Relaxed surfaces of NbAlCo2 (Fm-3m)

Miller indices refer to the conventional cell with roughly a = 5.9 Å. A slab's termination, or an adsorbate's site, needn't be the most stable one. Unless it was free, the lattice is the bulk crystal's, which may come from another functional.

A (110) slab (5 Al, 10 Co and 5 Nb atoms, net moment 8.4 μB), relaxed in r2SCAN:
20
Lattice="4.1968 0 0 0 5.9352 0 0 0 23.1736" pbc="T T F"
Nb 0 0 7.382
Al 0 2.968 7.363
Co 2.098 1.502 7.531
Co 2.098 4.433 7.531
Al 2.098 0 9.49
Co 0 1.449 9.456
Nb 2.098 2.968 9.485
Co 0 4.486 9.456
Nb 0 0 11.587
Co 2.098 1.473 11.587
Al 0 2.968 11.587
Co 2.098 4.462 11.587
Al 2.098 0 13.683
Co 0 1.449 13.718
Nb 2.098 2.968 13.689
Co 0 4.486 13.718
Co 2.098 1.502 15.643
Co 2.098 4.433 15.643
Nb 0 0 15.792
Al 0 2.968 15.81

A (331) slab (16 Al, 32 Co and 16 Nb atoms, net moment 30.2 μB), relaxed in r2SCAN:
64
Lattice="8.3936 0 0 2.0984 9.1467 0 0 0 25.673" pbc="T T F"
Al 4.197 2.857 7.538
Co 2.17 1.383 7.876
Co 6.223 1.393 7.873
Nb 2.097 9.067 8.117
Nb 6.301 9.133 8.11
Co 4.19 7.704 8.549
Co 8.398 7.657 8.543
Al 2.13 6.207 8.717
Al 6.264 6.218 8.735
Co 4.2 4.785 9.208
Co 8.389 4.898 9.187
Nb 2.067 3.384 9.379
Nb 6.33 3.387 9.377
Co 8.393 1.88 9.657
Co 4.196 1.889 9.826
Al 2.104 0.48 10.136
Al 6.291 0.473 10.132
Co 2.102 8.198 10.4
Co 6.295 8.188 10.442
Nb 4.198 6.734 10.803
Nb 8.393 6.724 10.793
Co 2.109 5.288 11.127
Co 6.286 5.282 11.149
Al 4.2 3.838 11.483
Al 8.391 3.838 11.455
Co 2.104 2.42 11.782
Co 6.289 2.424 11.797
Nb 8.391 0.971 12.142
Nb 4.2 0.96 12.178
Co 4.19 8.678 12.492
Co 8.4 8.679 12.493
Al 2.092 7.224 12.832
Al 6.301 7.218 12.841
Co 4.203 5.764 13.181
Co 8.387 5.763 13.18
Nb 2.095 4.335 13.495
Nb 6.298 4.324 13.531
Co 4.192 2.876 13.891
Co 8.4 2.871 13.876
Al 2.095 1.457 14.19
Al 6.298 1.458 14.218
Co 0.01 0.013 14.524
Co 4.186 0.008 14.546
Nb 4.195 7.708 14.87
Nb 8.394 7.718 14.88
Co 2.099 6.254 15.231
Co 6.291 6.244 15.273
Al 4.191 4.815 15.537
Al 8.398 4.823 15.541
Co 2.099 3.407 15.847
Co 6.296 3.416 16.016
Nb 4.228 1.911 16.294
Nb 8.359 1.908 16.296
Co 6.3 0.397 16.486
Co 2.095 0.51 16.465
Al 2.13 8.224 16.938
Al 6.264 8.235 16.956
Co 4.204 6.738 17.124
Co 8.39 6.786 17.13
Nb 2.093 5.309 17.563
Nb 6.297 5.375 17.556
Co 4.125 3.912 17.797
Co 8.466 3.903 17.8
Al 2.099 2.438 18.135

A (111) slab (6 Al, 12 Co and 6 Nb atoms, net moment 12.4 μB), relaxed in r2SCAN:
24
Lattice="4.1968 0 0 0 7.2691 0 0 0 25.06" pbc="T T F"
Al 0 2.396 7.541
Co 2.098 1.268 8.386
Co 0 4.761 8.374
Nb 2.098 3.652 9.071
Nb 0 7.268 9.105
Co 2.098 6.074 9.893
Co 0 2.406 10.036
Al 2.098 1.209 10.832
Al 0 4.845 10.825
Co 0 7.262 11.647
Co 2.098 3.636 11.66
Nb 0 2.423 12.53
Nb 2.098 6.058 12.53
Co 2.098 1.21 13.4
Co 0 4.853 13.413
Al 0 0.001 14.235
Al 2.098 3.637 14.228
Co 0 2.44 15.024
Co 2.098 6.041 15.167
Nb 2.098 1.194 15.989
Nb 0 4.847 15.955
Co 0 0.085 16.686
Co 2.098 3.578 16.674
Al 0 2.45 17.519

A (211) slab (9 Al, 18 Co and 9 Nb atoms, net moment 14.9 μB), relaxed in r2SCAN:
36
Lattice="4.1968 0 0 0 10.28 0 0 0 24.4721" pbc="T T F"
Nb 2.098 3.486 7.48
Al 2.098 8.626 7.456
Co 2.098 0.881 7.577
Co 2.098 6.073 7.588
Nb 0 0.011 8.549
Co 0 7.712 8.549
Co 0 2.6 8.563
Al 0 5.153 8.553
Al 2.098 1.715 9.842
Co 2.098 4.247 9.768
Nb 2.098 6.86 9.799
Co 2.098 9.449 9.85
Co 0 0.847 11.012
Nb 0 3.421 11.034
Co 0 5.986 11.026
Al 0 8.568 10.997
Nb 2.098 0 12.236
Co 2.098 2.567 12.229
Al 2.098 5.14 12.236
Co 2.098 7.713 12.243
Co 0 4.294 13.446
Nb 0 6.859 13.438
Al 0 1.712 13.475
Co 0 9.433 13.46
Co 2.098 0.831 14.622
Al 2.098 8.565 14.631
Nb 2.098 3.42 14.673
Co 2.098 6.033 14.704
Co 0 2.568 15.924
Al 0 5.128 15.919
Co 0 7.68 15.909
Nb 0 10.27 15.923
Co 2.098 4.207 16.884
Co 2.098 9.399 16.895
Al 2.098 1.654 17.016
Nb 2.098 6.794 16.992
